Relaxed surfaces of FeNi3As8 (P2/m)

Miller indices refer to the conventional cell with roughly a = 4.9 Å, b = 6.8 Å, c = 5.8 Å, beta = 90.2°. A slab's termination, or an adsorbate's site, needn't be the most stable one. Unless it was free, the lattice is the bulk crystal's, which may come from another functional.

A (120) slab (64 As, 8 Fe and 24 Ni atoms), relaxed in r2SCAN with the first 48 atoms held:
96
Lattice="11.6417 0 0 5.7899 11.9037 0 0 0 23.6492" pbc="T T F"
As 6.59 1.72 9.896
As 12.411 1.72 9.896
As 7.943 4.677 9.885
As 13.764 4.677 9.885
As 6.575 7.649 9.863
As 12.396 7.649 9.863
As 7.965 10.638 9.879
As 13.785 10.638 9.879
Ni 2.918 0.921 10.425
Ni 8.739 0.921 10.425
Fe 5.821 3.899 10.428
Fe 11.642 3.899 10.428
Ni 8.724 6.877 10.431
Ni 14.544 6.877 10.431
Ni 5.805 9.851 10.428
Ni 11.626 9.851 10.428
As 5.067 0.149 10.993
As 10.888 0.149 10.993
As 3.698 3.121 10.971
As 9.519 3.121 10.971
As 5.052 6.078 10.96
As 10.872 6.078 10.96
As 9.467 9.064 10.977
As 15.288 9.064 10.977
As 2.138 0.675 12.678
As 7.959 0.675 12.678
As 6.59 3.646 12.657
As 12.411 3.646 12.657
As 7.98 6.635 12.672
As 13.801 6.635 12.672
As 6.575 9.621 12.69
As 12.396 9.621 12.69
Ni 2.918 2.875 13.224
Ni 8.739 2.875 13.224
Ni 5.821 5.848 13.221
Ni 11.642 5.848 13.221
Ni 8.724 8.822 13.218
Ni 14.544 8.822 13.218
Fe 5.805 11.8 13.221
Fe 11.626 11.8 13.221
As 5.067 2.076 13.753
As 10.888 2.076 13.753
As 3.662 5.062 13.77
As 9.482 5.062 13.77
As 5.052 8.05 13.786
As 10.872 8.05 13.786
As 9.504 11.022 13.764
As 15.325 11.022 13.764
As 2.119 3.268 7.193
As 7.94 3.268 7.193
As 6.606 6.232 7.216
As 12.427 6.232 7.216
As 0.81 0.332 7.25
As 6.631 0.332 7.25
As 7.933 9.226 7.31
As 13.754 9.226 7.31
Fe 5.846 8.362 7.819
Fe 11.667 8.362 7.819
Ni 5.859 2.422 7.893
Ni 11.68 2.422 7.893
Ni 2.862 5.355 7.862
Ni 8.683 5.355 7.862
Ni 8.688 11.359 7.872
Ni 14.509 11.359 7.872
As 3.652 1.62 8.109
As 9.473 1.62 8.109
As 3.658 7.513 8.091
As 9.479 7.513 8.091
As 10.881 10.539 8.068
As 16.702 10.539 8.068
As 5.068 4.583 8.158
As 10.889 4.583 8.158
As 2.185 2.175 15.54
As 8.006 2.175 15.54
As 6.558 11.116 15.491
As 12.379 11.116 15.491
As 6.566 5.16 15.582
As 12.387 5.16 15.582
As 7.968 8.186 15.558
As 13.789 8.186 15.558
Ni 5.798 1.373 15.757
Ni 11.619 1.373 15.757
Ni 2.938 4.34 15.777
Ni 8.759 4.34 15.777
Fe 5.78 7.337 15.831
Fe 11.601 7.337 15.831
Ni 8.764 10.344 15.787
Ni 14.585 10.344 15.787
As 3.693 6.473 16.339
As 9.514 6.473 16.339
As 5.026 3.464 16.399
As 10.847 3.464 16.399
As 5.021 9.467 16.433
As 10.841 9.467 16.433
As 3.718 0.527 16.456
As 9.539 0.527 16.456
